Relaxed structures: amorphous SiO2/HfO2 with an oxide layer of 75% Cs and 25% Rb

Each slab has the added oxide between SiO2 below and HfO2 above. Learned potentials melted, quenched and relaxed it. DFT then relaxed only its middle, for up to 12 steps.

A slab (Cs6Hf24O100Rb2Si24), relaxed in r2SCAN:
156
Lattice="10.5 0 0 0 10.5 0 0 0 30" pbc="T T F"
O 4.816 9.271 5.136
O 5.303 1.534 5.263
O 7.318 10.379 5.348
O 2.946 6.941 5.36
O 1.127 8.597 5.451
O 5.71 4.229 5.564
Si 5.718 0.02 5.71
O 1.994 0.681 5.78
O 5.503 6.865 5.845
O 0.053 6.23 5.927
Si 4.252 7.87 5.852
Si 1.434 7.113 6.045
Si 5.011 2.874 6.145
O 3.381 3.003 6.111
O 7.854 5.862 6.062
O 9.991 10.393 6.054
O 0.699 2.908 6.22
O 8.59 2.023 6.337
Si 1.025 9.971 6.279
Si 8.499 0.38 6.36
Si 6.28 5.552 6.351
Si 2.096 2.129 6.536
Si 9.253 5.872 6.895
Si 9.8 2.844 7.067
O 5.594 0.103 7.333
O 3.852 8.416 7.319
O 9.397 4.352 7.433
O 5.571 2.79 7.689
O 1.685 7.072 7.665
O 1.512 9.627 7.809
O 8.112 10.235 7.803
O 6.005 5.307 7.952
O 2.183 1.842 8.14
O 9.069 6.907 8.158
Si 2.499 8.381 8.201
O 10.091 1.973 8.404
Si 6.66 10.375 8.515
Si 5.738 3.947 8.828
O 4.095 4.064 9.116
Si 0.975 1.591 9.251
O 6.26 9.11 9.447
O 6.829 1.131 9.605
Si 9.485 7.242 9.716
O 2.72 8.524 9.766
O 0.106 8.378 9.949
O 1.16 0.189 10.09
O 6.487 3.939 10.236
O 10.03 5.906 10.421
O 0.857 2.559 10.519
Si 3.504 4.656 10.473
Si 1.406 9.155 10.53
O 1.939 4.9 10.59
O 4.304 6.078 10.643
O 8.207 7.803 10.553
Si 6.934 8.732 10.878
Si 7.404 1.264 11.139
O 8.886 1.873 11.306
Si 0.616 5.303 11.46
O 4.128 3.621 11.613
O 7.306 10.164 11.644
Si 5.755 3.728 11.718
Si 10.387 2.455 11.844
O 5.948 7.851 11.829
Si 4.969 6.559 12.028
O 6.44 2.276 12.083
O 1.771 8.843 12.068
O 10.347 4.083 12.197
O 5.887 5.203 12.519
O 1.152 6.352 12.57
O 3.736 7.02 12.981
O 0.364 1.654 13.087
Si 2.126 7.573 13.124
Cs 9.757 9.751 13.932
Cs 4.603 10.234 14.133
Rb 8.194 3.101 14.647
O 1.831 8.036 14.576
Cs 2.198 3.155 14.954
O 4.882 2.29 15.171
Rb 5.686 5.222 15.696
O 8.52 0.801 15.952
O 8.528 5.143 16.427
Cs 7.495 8.418 16.672
Cs 0.745 6.209 16.85
O 4.896 10.386 16.883
Hf 5.126 2.065 17.061
O 6.987 2.995 17.215
Cs 1.426 10.094 17.3
O 4.16 3.844 17.419
Hf 8.361 1.355 17.752
Hf 8.078 4.784 18.245
O 10.133 2.205 18.256
O 9.145 10.11 18.443
O 3.514 1.341 18.469
O 6.436 0.97 18.684
O 6.167 5.542 18.704
O 2.922 6.197 18.724
O 8.409 6.784 18.708
Hf 4.795 10.042 18.862
Hf 4.34 4.835 19.13
O 6.013 8.519 19.077
O 9.974 4.806 19.232
O 3.182 9.044 19.436
O 8.053 3.09 19.699
O 0.547 8.292 19.828
Hf 10.309 2.983 20.024
O 1.768 3.345 19.977
O 4.764 3.179 20.223
Hf 6.71 7.09 20.209
Hf 2.898 1.787 20.298
Hf 9.81 6.675 20.288
Hf 2.65 7.341 20.292
Hf 9.655 9.807 20.28
Hf 6.512 2.025 20.408
O 1.04 0.775 20.677
O 4.636 6.296 20.747
O 8.415 8.341 20.684
O 4.757 0.624 20.776
O 8.199 0.704 20.861
O 8.09 5.713 20.938
O 1.177 6.032 20.906
O 2.931 1.965 22.454
O 6.427 1.962 22.456
O 9.931 1.961 22.461
O 2.933 7.215 22.462
O 6.428 7.211 22.465
O 9.928 7.211 22.465
O 2.925 4.688 22.657
O 6.427 4.687 22.656
O 9.931 4.684 22.656
O 2.927 9.94 22.66
O 6.429 9.934 22.655
O 9.928 9.935 22.652
Hf 4.68 0.549 22.943
Hf 1.177 0.551 22.941
Hf 8.178 0.55 22.942
Hf 1.178 5.8 22.949
Hf 4.677 5.802 22.95
Hf 8.18 5.801 22.947
Hf 2.928 3.212 24.042
Hf 6.426 3.214 24.04
Hf 9.929 3.215 24.043
Hf 2.928 8.465 24.046
Hf 6.429 8.463 24.047
Hf 9.929 8.467 24.044
O 1.186 1.919 24.415
O 4.68 1.919 24.414
O 8.171 1.922 24.412
O 1.185 7.172 24.419
O 4.679 7.168 24.424
O 8.18 7.171 24.42
O 1.176 4.359 24.475
O 4.674 4.359 24.47
O 8.18 4.361 24.467
O 1.174 9.612 24.469
O 4.68 9.609 24.468
O 8.179 9.613 24.468

A slab (Cs6Hf24O100Rb2Si24), relaxed in r2SCAN:
156
Lattice="10.5 0 0 0 10.5 0 0 0 30" pbc="T T F"
O 3.696 0.195 5.138
O 1.957 2.213 5.176
O 0.95 10.071 5.225
O 6.264 9.827 5.339
O 7.103 7.134 5.512
O 8.821 9.131 5.522
Si 2.177 0.62 5.599
O 6.562 4.452 5.606
O 9.173 5.46 5.602
O 1.336 4.87 5.693
O 0.394 7.495 5.853
Si 5.102 0.3 5.995
Si 2.313 3.588 6.043
O 3.919 3.954 5.951
Si 7.601 5.665 6.049
Si 7.304 8.705 5.967
Si 10.387 9.056 6.009
O 5.554 1.892 6.115
Si 0.138 5.901 6.203
Si 5.445 3.518 6.409
O 2.238 0.575 7.207
O 4.855 10.169 7.479
O 2.057 3.175 7.59
O 6.982 8.707 7.58
O 10.259 9.547 7.552
O 7.612 5.646 7.671
O 0.058 5.784 7.818
O 5.776 3.847 7.999
Si 1.889 1.726 8.275
Si 5.565 8.991 8.345
O 4.657 7.613 8.384
O 2.78 5.511 8.587
O 0.335 1.472 8.671
Si 6.919 4.729 8.803
Si 10.296 10.442 8.881
Si 1.206 5.977 8.973
Si 3.356 6.975 9.093
O 1.798 7.551 9.125
O 8.742 0.097 9.367
O 2.974 1.713 9.485
O 7.95 3.926 9.743
O 5.956 5.597 9.828
O 5.926 9.177 9.895
O 0.678 9.887 10.142
O 0.668 5.355 10.352
O 3.868 6.909 10.634
Si 8.438 10.281 10.92
Si 3.285 1.343 11.027
Si 5.048 5.914 11.129
O 8.551 8.653 11.072
O 4.09 10.42 11.076
Si 8.001 4.384 11.32
O 7.913 6.024 11.276
Si 5.614 9.934 11.283
O 6.977 0.351 11.406
O 1.816 1.217 11.713
O 4.361 4.599 11.712
Si 0.685 10.485 11.699
O 9.594 0.513 11.816
O 4.369 2.182 11.878
Si 8.635 7.299 11.943
O 9.455 4.136 11.986
Si 0.237 5.217 11.96
O 6.769 3.654 12.103
O 10.115 6.767 12.271
O 5.615 6.597 12.491
Si 5.133 3.47 12.582
O 5.598 9.12 12.679
Rb 2.482 7.462 12.795
O 1.017 9.546 12.905
O 1.321 4.942 13.034
O 7.817 7.689 13.307
Si 6.188 7.784 13.427
O 5.056 3.449 14.145
Cs 8.154 1.617 14.158
Cs 3.047 0.649 14.673
O 5.762 7.707 14.951
Cs 10.056 8.184 15.153
Cs 3.31 5.737 15.732
O 7.155 10.111 16.25
O 0.779 0.226 16.335
Cs 6.845 4.596 16.625
O 8.193 2.295 16.905
Hf 6.477 8.334 16.912
O 7.953 7.16 17.344
Cs 0.313 3.058 17.42
O 1.2 7.951 17.521
O 4.704 7.71 17.606
Hf 7.83 0.686 17.825
Hf 0.87 9.901 18.001
Rb 4.198 2.128 18.195
O 2.465 0.228 18.824
O 9.635 0.329 18.766
O 6.992 9.079 18.764
O 2.74 5.76 19.037
O 6.363 1.062 19.052
O 9.757 5.828 19.122
Hf 1.003 6.978 19.269
O 6.247 6.246 19.406
Hf 4.298 7.251 19.511
Hf 8.125 7.376 19.503
O 10.091 8.431 19.633
O 2.427 8.215 20.055
O 0.998 3.627 20.337
O 7.951 3.735 20.288
O 4.528 3.76 20.264
O 4.769 8.929 20.423
Hf 6.333 10.244 20.589
Hf 9.706 4.609 20.739
Hf 6.266 4.723 20.74
Hf 2.919 10.101 20.697
Hf 2.726 4.604 20.755
Hf 9.581 10.102 20.784
O 7.934 8.818 20.963
O 0.997 0.343 21.172
O 4.502 0.793 21.194
O 8.064 0.848 21.216
O 1.016 6.044 21.197
O 4.394 6.085 21.237
O 8.115 6.099 21.209
O 2.762 4.847 22.841
O 6.264 4.847 22.838
O 9.759 4.846 22.84
O 2.755 10.097 22.841
O 6.259 10.097 22.841
O 9.758 10.096 22.842
O 2.763 2.124 23.041
O 6.265 2.125 23.038
O 9.762 2.124 23.04
O 2.762 7.376 23.036
O 6.261 7.375 23.033
O 9.762 7.374 23.036
Hf 1.011 1.012 23.327
Hf 4.515 1.014 23.326
Hf 8.012 1.012 23.327
Hf 1.012 6.263 23.323
Hf 4.511 6.263 23.321
Hf 8.012 6.263 23.32
Hf 2.763 3.598 24.428
Hf 6.265 3.602 24.426
Hf 9.762 3.598 24.427
Hf 2.761 8.85 24.426
Hf 6.26 8.847 24.425
Hf 9.76 8.849 24.426
O 1.013 4.894 24.796
O 4.515 4.895 24.795
O 8.012 4.898 24.799
O 1.011 7.703 24.848
O 4.512 7.703 24.849
O 8.009 7.704 24.845
O 1.009 10.144 24.8
O 4.509 10.145 24.798
O 8.01 10.145 24.802
O 1.012 2.452 24.855
O 4.516 2.455 24.852
O 8.013 2.455 24.852

A slab (Cs6Hf24O100Rb2Si24), relaxed in r2SCAN:
156
Lattice="10.5 0 0 0 10.5 0 0 0 30" pbc="T T F"
O 8.274 3.358 5.07
O 6.327 1.685 5.152
O 5.627 4.313 5.386
O 10.084 5.055 5.479
O 4.597 10.316 5.512
O 1.891 0.118 5.611
Si 6.782 3.162 5.642
O 0.167 2.249 5.785
Si 9.652 3.538 5.926
O 1.067 7.062 5.932
O 9.786 10.264 5.911
O 9.02 7.674 5.952
O 7.184 9.766 6.014
Si 5.993 0.391 6.079
O 3.303 5.57 6.227
O 3.271 8.268 6.152
Si 3.222 9.884 6.232
Si 0.534 0.724 6.314
Si 10.114 6.482 6.29
Si 8.67 9.215 6.442
Si 2.508 6.942 6.644
Si 4.653 4.762 6.651
O 6.888 3.154 7.27
O 4.352 3.371 7.488
O 9.363 3.619 7.51
O 5.704 0.952 7.603
O 5.41 5.811 7.617
O 3.261 10.345 7.784
O 0.81 0.624 7.943
O 9.987 6.098 7.882
Si 5.638 2.513 8.076
O 8.748 9.251 8.064
O 2.224 7.022 8.236
Si 9.175 4.836 8.548
O 6.569 7.898 8.562
Si 2.168 0.381 8.833
O 7.698 5.417 8.812
Si 6.348 6.304 8.817
Si 7.821 8.704 9.308
O 2.624 1.903 9.358
O 5.882 2.962 9.663
Si 2.296 7.434 9.791
O 3.739 8.296 9.808
O 9.74 4.179 9.88
O 5.409 5.691 9.997
O 8.7 7.524 10.093
O 0.771 7.827 10.203
O 7.357 9.858 10.241
O 1.923 10.147 10.247
Cs 9.597 0.916 10.742
Si 5.374 4.216 10.654
Si 2.656 2.644 10.811
O 3.89 3.68 11.031
Si 9.968 7.331 11.07
O 1.37 3.54 11.158
O 2.799 6.729 11.252
Si 10.361 4.214 11.385
Si 4.006 7.885 11.377
O 10.398 5.848 11.649
O 2.943 1.41 11.88
Si 2.339 10.35 11.863
O 5.333 7.312 12.032
Cs 6.074 0.613 12.117
O 6.123 4.584 12.068
O 3.566 9.259 12.181
O 9.571 3.375 12.441
O 9.642 8.169 12.42
Si 6.069 6.092 12.902
O 1.183 10.165 12.874
O 7.596 6.646 13.053
Si 8.418 8.018 13.551
O 7.567 9.313 13.803
Rb 1.468 7.415 13.863
Rb 3.811 3.602 14.054
O 5.299 5.835 14.245
Cs 8.96 4.488 14.835
O 9.222 7.511 14.894
Cs 0.62 1.119 15.219
O 1.437 4.003 15.276
Cs 6.794 0.537 15.942
Cs 5.12 7.349 16.564
O 0.597 6.326 16.803
O 3.867 4.119 16.927
Hf 1.895 4.807 16.913
Hf 9.627 7.684 16.854
O 0.387 9.147 16.997
O 7.739 8.599 17.238
O 1.384 3.61 18.413
O 6.124 2.919 18.658
O 8.908 5.615 18.653
O 2.985 5.783 18.664
O 2.244 0.144 18.751
O 6.228 0.086 18.786
Hf 4.405 4.159 18.798
O 9.419 0.226 18.869
O 6.023 5.476 18.878
O 9.538 8.137 18.977
Hf 0.671 9.474 19.011
Hf 7.804 9.38 19.074
O 9.51 3.148 19.28
Hf 7.65 4.082 19.331
Si 0.498 3.692 19.727
O 3.968 2.474 19.907
O 1.111 7.756 20.127
Hf 5.861 1.338 20.243
O 4.329 7.776 20.236
Hf 9.411 6.617 20.254
O 7.522 7.777 20.33
Hf 2.572 1.116 20.417
Hf 2.736 6.659 20.39
Hf 9.367 1.391 20.519
Hf 5.89 6.636 20.53
O 0.531 5.085 20.625
O 0.88 2.457 20.697
O 7.586 2.495 20.669
O 4.261 0.129 20.949
O 4.275 5.17 20.896
O 7.741 5.263 20.948
O 0.634 10.454 20.893
O 7.792 10.494 20.921
O 2.475 1.12 22.547
O 5.976 1.124 22.549
O 9.467 1.125 22.549
O 2.475 6.372 22.552
O 5.977 6.376 22.553
O 9.468 6.376 22.554
O 2.478 3.845 22.743
O 5.98 3.848 22.749
O 9.478 3.849 22.747
O 2.478 9.095 22.745
O 5.978 9.097 22.749
O 9.476 9.098 22.747
Hf 0.728 4.96 23.035
Hf 4.228 4.961 23.034
Hf 7.728 4.965 23.038
Hf 0.728 10.209 23.031
Hf 4.229 10.21 23.032
Hf 7.727 10.214 23.035
Hf 2.478 2.373 24.13
Hf 5.979 2.374 24.134
Hf 9.477 2.376 24.133
Hf 2.478 7.624 24.135
Hf 5.979 7.625 24.139
Hf 9.476 7.626 24.138
O 0.725 1.079 24.5
O 4.227 1.079 24.503
O 7.726 1.081 24.51
O 0.727 6.33 24.506
O 4.228 6.33 24.508
O 7.725 6.332 24.516
O 0.729 3.521 24.559
O 4.227 3.52 24.56
O 7.729 3.522 24.561
O 0.728 8.772 24.56
O 4.227 8.772 24.562
O 7.729 8.774 24.563

A slab (Cs6Hf24O100Rb2Si24), relaxed in r2SCAN:
156
Lattice="10.5 0 0 0 10.5 0 0 0 31" pbc="T T F"
O 0.204 5.222 5.549
O 10.432 10.447 5.451
O 2.629 0.649 5.552
O 7.85 9.579 5.574
O 0.784 2.546 5.729
O 2.8 4.302 5.668
O 8.093 5.905 5.74
O 5.471 4.987 5.78
O 6.049 7.687 5.933
O 9.876 7.841 5.902
O 5.212 10.276 5.948
Si 1.084 0.961 6.032
Si 1.238 4.073 6.13
Si 9.383 9.387 6.144
Si 6.55 6.152 6.247
Si 9.622 6.257 6.249
O 4.524 2.376 6.264
Si 6.425 9.243 6.332
Si 4.026 0.804 6.42
Si 4.257 4.004 6.364
O 1.032 0.646 7.62
O 1.184 4.244 7.742
O 9.28 9.691 7.749
O 6.723 6.075 7.841
O 4.113 4.438 7.921
O 9.85 6.064 7.868
O 6.734 9.429 7.934
O 3.598 0.367 7.953
Si 2.177 0.593 8.742
Si 8.024 10.09 8.697
O 7.815 1.216 8.788
Si 0.467 5.274 8.762
O 5.628 2.714 9.067
O 1.405 6.556 9.311
Si 4.678 4.048 9.359
Si 6.359 6.522 9.358
O 5.377 7.804 9.353
O 1.879 9.529 9.357
O 2.078 1.781 9.749
Si 7.095 2.275 9.762
O 10.168 4.327 9.832
O 5.516 5.264 9.993
Si 1.807 8.027 10.052
O 8.383 9.632 10.224
O 7.582 6.937 10.319
O 3.389 3.899 10.382
O 4.707 10.187 10.428
Si 8.887 3.654 10.628
Si 4.72 8.554 10.613
O 3.279 7.85 10.729
Si 2.652 2.592 11
O 6.465 1.607 11.146
O 7.802 4.671 11.201
O 0.847 8.151 11.311
Si 5.09 0.819 11.525
O 3.883 1.862 11.732
Si 8.016 6.201 11.75
O 9.961 0.568 11.796
Si 8.846 9.876 11.785
O 9.639 6.285 11.932
O 9.429 3.009 12.018
O 5.495 8.341 12.016
O 1.457 2.605 12.062
Si 10.497 1.923 12.585
Si 0.024 7.506 12.558
O 7.467 10.099 12.62
O 9.411 8.696 12.73
O 5.13 0.201 13.018
O 7.171 6.406 13.048
Rb 6.105 3.857 13.169
Si 6.109 9.348 13.171
Cs 3.764 6.645 13.915
O 0.799 7.157 13.882
O 0.111 1.769 14.143
Rb 2.982 1.546 14.563
O 6.016 8.856 14.642
O 4.26 3.906 15.053
Cs 7.76 1.239 15.191
Cs 0.713 4.561 15.462
Cs 8.164 7.32 15.563
Cs 0.561 9.611 16.419
Hf 4.554 3.924 16.916
O 6.442 3.114 17.02
O 3.419 5.773 17.011
Cs 4.668 9.168 17.113
O 8.421 10.003 17.183
O 3.368 2.339 17.266
O 9.689 7.224 18.299
O 0.148 6.123 18.415
O 1.155 0.918 18.747
O 6.308 0.93 18.729
O 6.322 5.011 18.732
Hf 2.504 5.872 18.724
Hf 7.29 2.855 18.803
O 1.259 4.163 18.77
O 7.098 8.02 18.768
Hf 2.404 2.472 19.038
O 2.041 7.89 19.015
Hf 7.782 9.947 18.961
O 3.754 4.189 19.086
O 8.75 4.257 19.22
Hf 7.761 6.304 19.393
O 8.798 1.464 19.486
O 4.219 9.836 19.87
O 4.006 6.536 20.042
O 9.526 9.427 19.956
Hf 0.188 7.756 20.086
Hf 10.47 0.749 20.278
Hf 10.417 4.551 20.295
O 6.129 2.935 20.427
Hf 5.153 4.807 20.399
Hf 5.257 0.955 20.499
O 3.538 1.956 20.524
Hf 3.343 8.354 20.646
O 9.317 6.34 20.704
O 0.834 2.63 20.842
O 1.368 6.051 20.803
O 1.428 9.444 20.938
O 6.763 10.088 20.988
O 6.643 6.142 21.055
O 4.865 8.208 22.23
O 10.409 0.717 22.501
O 10.444 4.43 22.461
O 5.082 4.65 22.458
O 10.481 7.827 22.555
O 2.441 7.872 22.603
O 2.458 0.754 22.748
O 5.253 0.907 22.66
O 2.519 4.41 22.662
Hf 1.618 2.618 22.89
Hf 1.412 6.073 22.908
Hf 6.445 9.567 22.896
O 7.713 4.111 22.952
Hf 1.33 9.569 22.972
Hf 6.654 5.937 23.079
O 7.689 7.963 23.123
O 7.764 0.479 23.548
Hf 6.566 2.416 24.038
Hf 3.928 7.845 24.017
Hf 9.292 4.296 24.136
Hf 4.048 4.546 24.171
Hf 9.351 7.638 24.174
Hf 3.98 0.659 24.27
Hf 9.525 0.959 24.269
O 3.205 2.623 24.34
O 0.289 2.622 24.415
O 0.098 6.049 24.478
O 2.785 6.163 24.506
O 5.277 6.375 24.453
O 5.224 9.382 24.465
O 8.158 5.989 24.597
O 2.674 9.506 24.579
O 10.197 9.533 24.622
O 8.376 2.569 24.978
O 5.737 3.902 24.957
O 5.506 1.349 25.277

A slab (Cs6Hf24O100Rb2Si24), relaxed in r2SCAN:
156
Lattice="10.5 0 0 0 10.5 0 0 0 30" pbc="T T F"
O 8.019 7.15 5.128
O 6.321 9.27 5.233
O 5.318 6.712 5.379
O 4.869 4.063 5.52
O 8.17 0.663 5.583
Si 6.573 7.713 5.705
O 5.598 1.404 5.755
O 0.346 6.641 5.775
O 3.066 2.214 5.933
Si 6.651 0.181 6.02
O 2.818 5.676 6.026
Si 4.449 5.534 6.12
O 0.367 1.914 6.171
Si 9.285 6.987 6.166
Si 4.62 2.615 6.253
Si 9.27 1.555 6.448
O 8.524 3.012 6.352
O 1.88 10.378 6.498
Si 1.857 1.486 6.73
Si 1.638 6.504 6.777
O 9.398 8.479 6.818
O 8.886 5.684 7.048
O 2.342 7.92 7.096
O 6.735 7.722 7.325
Si 8.494 4.187 7.465
O 6.513 10.289 7.618
O 4.791 5.529 7.715
Si 1.972 9.331 7.731
O 9.37 0.597 7.771
O 4.869 2.918 7.854
Si 9.541 9.507 8.074
O 7.057 4.287 8.165
O 1.124 5.967 8.243
O 2.27 1.735 8.318
Si 6.81 8.898 8.435
O 9.59 3.572 8.493
Si 5.484 4.293 8.51
O 0.569 9.319 8.568
O 3.149 9.835 8.723
O 8.336 9.053 9.038
Si 2.836 0.768 9.512
O 5.917 8.656 9.734
Rb 7.064 1.323 9.847
Si 1.382 5.719 9.797
Si 9.535 3.856 10.122
O 5.518 4.365 10.105
O 2.571 4.638 10.07
O 4.181 1.284 10.304
O 0.041 5.074 10.449
O 1.688 7.104 10.542
O 1.675 0.808 10.646
O 8.096 4.409 10.563
O 9.767 2.449 10.839
Si 6.678 4.91 11.149
O 6.635 6.507 11.148
O 4.179 7.41 11.231
Si 5.728 7.924 11.253
O 8.701 0.115 11.582
Si 2.745 4.262 11.657
Si 4.337 1.839 11.858
O 4.084 3.431 11.936
Si 2.692 7.251 11.872
Si 9.337 1.43 12.089
Si 1.629 1.559 12.104
O 1.586 3.196 12.058
Cs 9.468 8.015 12.147
O 5.839 1.655 12.382
O 2.695 5.648 12.473
O 6.173 8.716 12.514
O 6.568 4.223 12.612
O 3.111 1.173 12.726
O 0.284 1.156 12.885
O 2.17 8.255 12.927
O 8.354 2.334 13.039
Si 6.774 2.712 13.316
Cs 4.813 6.939 14.727
O 6.404 2.635 14.822
Rb 4.415 0.713 15.256
Cs 1.135 9.716 15.295
Cs 7.821 10.055 15.313
Cs 1.505 5.001 15.404
Cs 8.288 4.92 15.522
O 2.515 2.329 16.142
O 9.52 7.751 16.076
O 2.637 7.595 16.199
O 0.191 3.986 17.772
O 4.457 1.015 17.983
O 7.855 1.089 18.01
Hf 2.753 2.295 17.995
O 4.509 3.525 17.96
O 7.803 3.575 18.018
O 4.491 6.244 18.035
O 7.691 6.284 17.995
Hf 9.385 7.536 17.959
O 4.544 8.788 17.975
O 7.618 8.827 17.952
O 0.766 1.279 18.111
O 0.822 6.678 18.137
Hf 2.803 7.484 18.072
Hf 6.123 2.405 18.465
Hf 9.547 2.5 18.493
Hf 6.087 7.618 18.572
O 2.369 9.188 19.139
O 9.813 9.206 19.099
O 2.424 3.877 19.323
Hf 4.263 4.882 19.53
Hf 0.738 5.102 19.457
Hf 4.324 10.191 19.498
Hf 7.864 10.202 19.481
Hf 7.825 4.965 19.601
Hf 0.857 10.436 19.593
O 6.082 3.782 19.909
O 2.671 1.055 19.995
O 6.1 1.056 19.986
O 9.545 3.778 20.001
O 2.643 6.292 19.984
O 9.47 6.337 19.95
O 6.097 9.068 19.961
O 9.524 1.06 20.055
O 6.099 6.287 20.08
O 0.827 5.151 21.678
O 4.323 5.152 21.681
O 7.832 5.155 21.68
O 0.823 10.402 21.673
O 4.332 10.403 21.674
O 7.827 10.404 21.673
O 0.831 2.43 21.861
O 4.326 2.431 21.867
O 7.829 2.43 21.867
O 0.828 7.676 21.871
O 4.327 7.678 21.869
O 7.826 7.679 21.869
Hf 2.577 1.313 22.152
Hf 6.077 1.313 22.155
Hf 9.579 1.311 22.154
Hf 2.577 6.559 22.163
Hf 6.076 6.563 22.16
Hf 9.577 6.56 22.163
Hf 0.83 3.895 23.259
Hf 4.327 3.896 23.262
Hf 7.83 3.896 23.26
Hf 0.827 9.146 23.258
Hf 4.328 9.147 23.258
Hf 7.827 9.15 23.258
O 2.573 5.186 23.637
O 6.078 5.189 23.631
O 9.582 5.188 23.638
O 2.575 10.437 23.62
O 6.079 10.442 23.63
O 9.576 10.44 23.628
O 2.577 2.743 23.687
O 6.077 2.749 23.683
O 9.581 2.746 23.68
O 2.58 7.996 23.689
O 6.076 7.999 23.687
O 9.575 7.998 23.686

A slab (Cs6Hf24O100Rb2Si24), relaxed in r2SCAN:
156
Lattice="10.5 0 0 0 10.5 0 0 0 30" pbc="T T F"
O 5.676 0.878 5.09
O 5.989 3.707 5.223
O 4.788 8.552 5.306
O 7.83 5.786 5.498
O 5.156 6.067 5.853
O -0.001 6.681 5.945
Si 5.198 10.013 5.91
Si 5.959 2.256 5.973
Si 6.423 5.077 5.999
O 2.629 6.923 5.985
Si 4.192 7.309 6.213
O 8.448 8.192 6.346
O 2.158 2.069 6.367
O 1.403 4.589 6.362
Si 8.938 6.659 6.353
O 8.978 0.225 6.581
O 7.445 2.252 6.596
O 3.774 10.405 6.579
Si 1.363 6.176 6.685
O 10.113 2.678 6.888
O 6.44 9.789 6.931
Si 1.163 3.161 7.049
O 4.737 2.256 7.073
Si 8.029 9.513 7.139
Si 3.377 1.341 7.163
Si 8.837 1.728 7.193
O 6.666 4.734 7.593
O 4.245 7.67 7.81
O 8.926 6.031 7.863
O 1.363 6.406 8.313
O 6.693 7.176 8.434
Si 7.486 5.762 8.547
O 1.645 3.34 8.604
Cs 0.938 9.468 8.645
O 2.813 1.052 8.66
O 8.263 9.516 8.749
O 8.643 1.626 8.801
Si 5.213 7.354 9.051
Si 8.373 0.294 9.748
Si 2.204 2.214 9.72
O 4.008 6.307 9.688
Si 2.317 6.305 9.767
O 7.423 5.331 10.066
O 5.256 8.61 10.095
O 6.95 0.124 10.5
O 1.259 1.355 10.586
O 1.847 5.038 10.646
O 3.355 3.023 10.661
O 1.776 7.566 10.682
O 9.561 0.021 10.766
O 7.454 7.874 11.112
Si 6.431 9.146 11.103
Si 7.758 6.282 11.377
O 9.343 6.189 11.567
Si 2.694 4.139 11.728
Cs 6.324 2.834 12.218
Si 1.44 7.708 12.317
Si 10.012 10.391 12.343
O 0.639 9.157 12.427
Rb 3.104 0.314 12.606
O 3.644 5.152 12.558
O 7.011 5.606 12.583
O 6.038 9.599 12.584
O 1.889 3.212 12.773
O 9.945 3.986 12.869
O 0.054 1.272 12.966
Si 9.858 5.612 13.023
O 0.785 6.409 13.028
O 2.85 7.74 13.099
O 8.653 9.958 13.077
Si 0.449 2.813 13.49
O 5.218 7.066 13.563
Si 3.766 6.432 13.684
Si 7.168 9.96 13.816
O 8.974 6.071 14.275
O 6.751 0.842 14.437
Hf 6.973 6.688 14.395
O 7.222 8.643 14.751
O 0.456 2.825 15.044
O 3.468 5.915 15.163
O 6.35 5.717 15.92
Cs 8.115 3.048 16.078
Rb 5.045 0.11 16.645
Cs 0.956 5.123 16.896
Hf 4.64 6.039 16.995
Cs 0.914 0.873 17.119
O 4.253 7.953 17.138
Cs 8.001 8.195 17.655
O 3.837 4.446 17.917
O 5.737 6.661 18.747
O 6.17 1.773 18.822
O 9.178 1.549 18.871
O 2.469 6.927 18.942
O 10.031 9.56 18.945
O 2.831 1.843 19.033
O 9.429 4.229 18.987
O 5.855 9.589 18.965
O 6.272 4.192 19.129
O 10.064 6.878 19.065
O 2.665 9.531 19.077
Hf 4.376 8.287 19.199
Hf 4.515 2.979 19.264
Hf 7.922 3.012 19.542
Hf 0.958 8.314 19.573
Hf 9.44 0.292 20.424
Hf 9.881 5.499 20.443
Hf 6.174 0.402 20.487
Hf 2.874 0.475 20.524
Hf 5.955 5.625 20.481
Hf 2.617 5.869 20.64
O 4.378 6.972 20.831
O 4.563 1.683 20.866
O 4.308 4.407 20.85
O 1.069 4.473 20.913
O 7.827 1.739 21.02
O 7.912 4.771 20.997
O 4.403 9.669 21.014
O 7.885 9.653 20.956
O 0.94 10.041 20.994
O 1.059 7.109 21.147
O 2.678 0.402 22.67
O 6.178 0.405 22.671
O 9.671 0.407 22.672
O 2.679 5.652 22.669
O 6.177 5.655 22.669
O 9.67 5.656 22.67
O 2.683 3.126 22.862
O 6.183 3.128 22.867
O 9.682 3.13 22.867
O 2.684 8.376 22.863
O 6.184 8.379 22.867
O 9.681 8.38 22.867
Hf 0.933 4.242 23.154
Hf 4.433 4.243 23.154
Hf 7.931 4.246 23.157
Hf 0.933 9.492 23.154
Hf 4.434 9.493 23.155
Hf 7.931 9.496 23.159
Hf 2.683 1.657 24.254
Hf 6.183 1.658 24.257
Hf 9.682 1.66 24.256
Hf 2.683 6.906 24.252
Hf 6.183 6.906 24.256
Hf 9.682 6.909 24.255
O 0.929 0.363 24.624
O 4.433 0.363 24.627
O 7.928 0.366 24.631
O 0.929 5.613 24.622
O 4.432 5.612 24.625
O 7.928 5.616 24.629
O 0.935 2.804 24.68
O 4.431 2.805 24.681
O 7.934 2.808 24.682
O 0.935 8.054 24.68
O 4.432 8.054 24.681
O 7.934 8.057 24.683
